Relaxed crystal structures

Tl3SbS4 (P-1), relaxed in r2SCAN+rVV10:
{"group": "P-1", "cell": {"a": 6.262, "b": 6.353, "c": 11.623, "alpha": 94.55, "beta": 98.6, "gamma": 103.88}, "sites": [["Tl", "2i", 0.0409, 0.0567, 0.2875], ["Tl", "2i", 0.2281, 0.7767, 0.006], ["Tl", "2i", 0.291, 0.7611, 0.4867], ["Sb", "2i", 0.442, 0.4784, 0.7567], ["S", "2i", 0.1867, 0.5456, 0.2289], ["S", "2i", 0.2443, 0.3135, 0.5683], ["S", "2i", 0.2816, 0.2978, 0.9037], ["S", "2i", 0.4433, 0.8485, 0.7732]]}

LiSbS2 (Fd-3m), relaxed in r2SCAN+rVV10:
{"group": "Fd-3m", "origin": 2, "cell": {"a": 10.888}, "sites": [["Li", "16c", 0, 0, 0], ["Sb", "16d", 0.5, 0.5, 0.5], ["S", "32e", 0.2474, 0.2474, 0.2474]]}

AgSbS2 (Fd-3m), relaxed in r2SCAN+rVV10:
{"group": "Fd-3m", "origin": 2, "cell": {"a": 11.031}, "sites": [["Ag", "16c", 0, 0, 0], ["Sb", "16d", 0.5, 0.5, 0.5], ["S", "32e", 0.2497, 0.2497, 0.2497]]}

AgSbS2 (C2/c), relaxed in r2SCAN:
{"group": "C2/c", "cell": {"a": 8.021, "b": 8.11, "c": 6.865, "beta": 126.66}, "sites": [["Ag", "4e", 0, 0.6309, 0.25], ["Sb", "4e", 0, 0.1388, 0.25], ["S", "8f", 0.2269, 0.3415, 0.2471]]}

TlSbS2 (R3), relaxed in r2SCAN+rVV10:
{"group": "R3", "cell": {"a": 8.223, "c": 21.586}, "sites": [["Sb", "3a", 0, 0, 0.007], ["Sb", "9b", 0.5291, 0.0099, -0.0001], ["Tl", "3a", 0, 0, 0.4991], ["Tl", "9b", 0.4809, -0.0028, 0.5063], ["S", "3a", 0, 0, 0.2621], ["S", "3a", 0, 0, 0.7319], ["S", "9b", 0.1845, 0.3016, 0.0709], ["S", "9b", 0.3546, 0.2008, 0.9279]]}

TlSbS2 (R3), relaxed in r2SCAN:
{"group": "R3", "cell": {"a": 8.388, "c": 21.718}, "sites": [["Sb", "3a", 0, 0, 0.007], ["Sb", "9b", 0.5388, 0.0138, 0.0004], ["Tl", "3a", 0, 0, 0.5002], ["Tl", "9b", 0.481, 0.0029, 0.5104], ["S", "3a", 0, 0, 0.2625], ["S", "3a", 0, 0, 0.7287], ["S", "9b", 0.1885, 0.2914, 0.0695], ["S", "9b", 0.3587, 0.209, 0.9258]]}
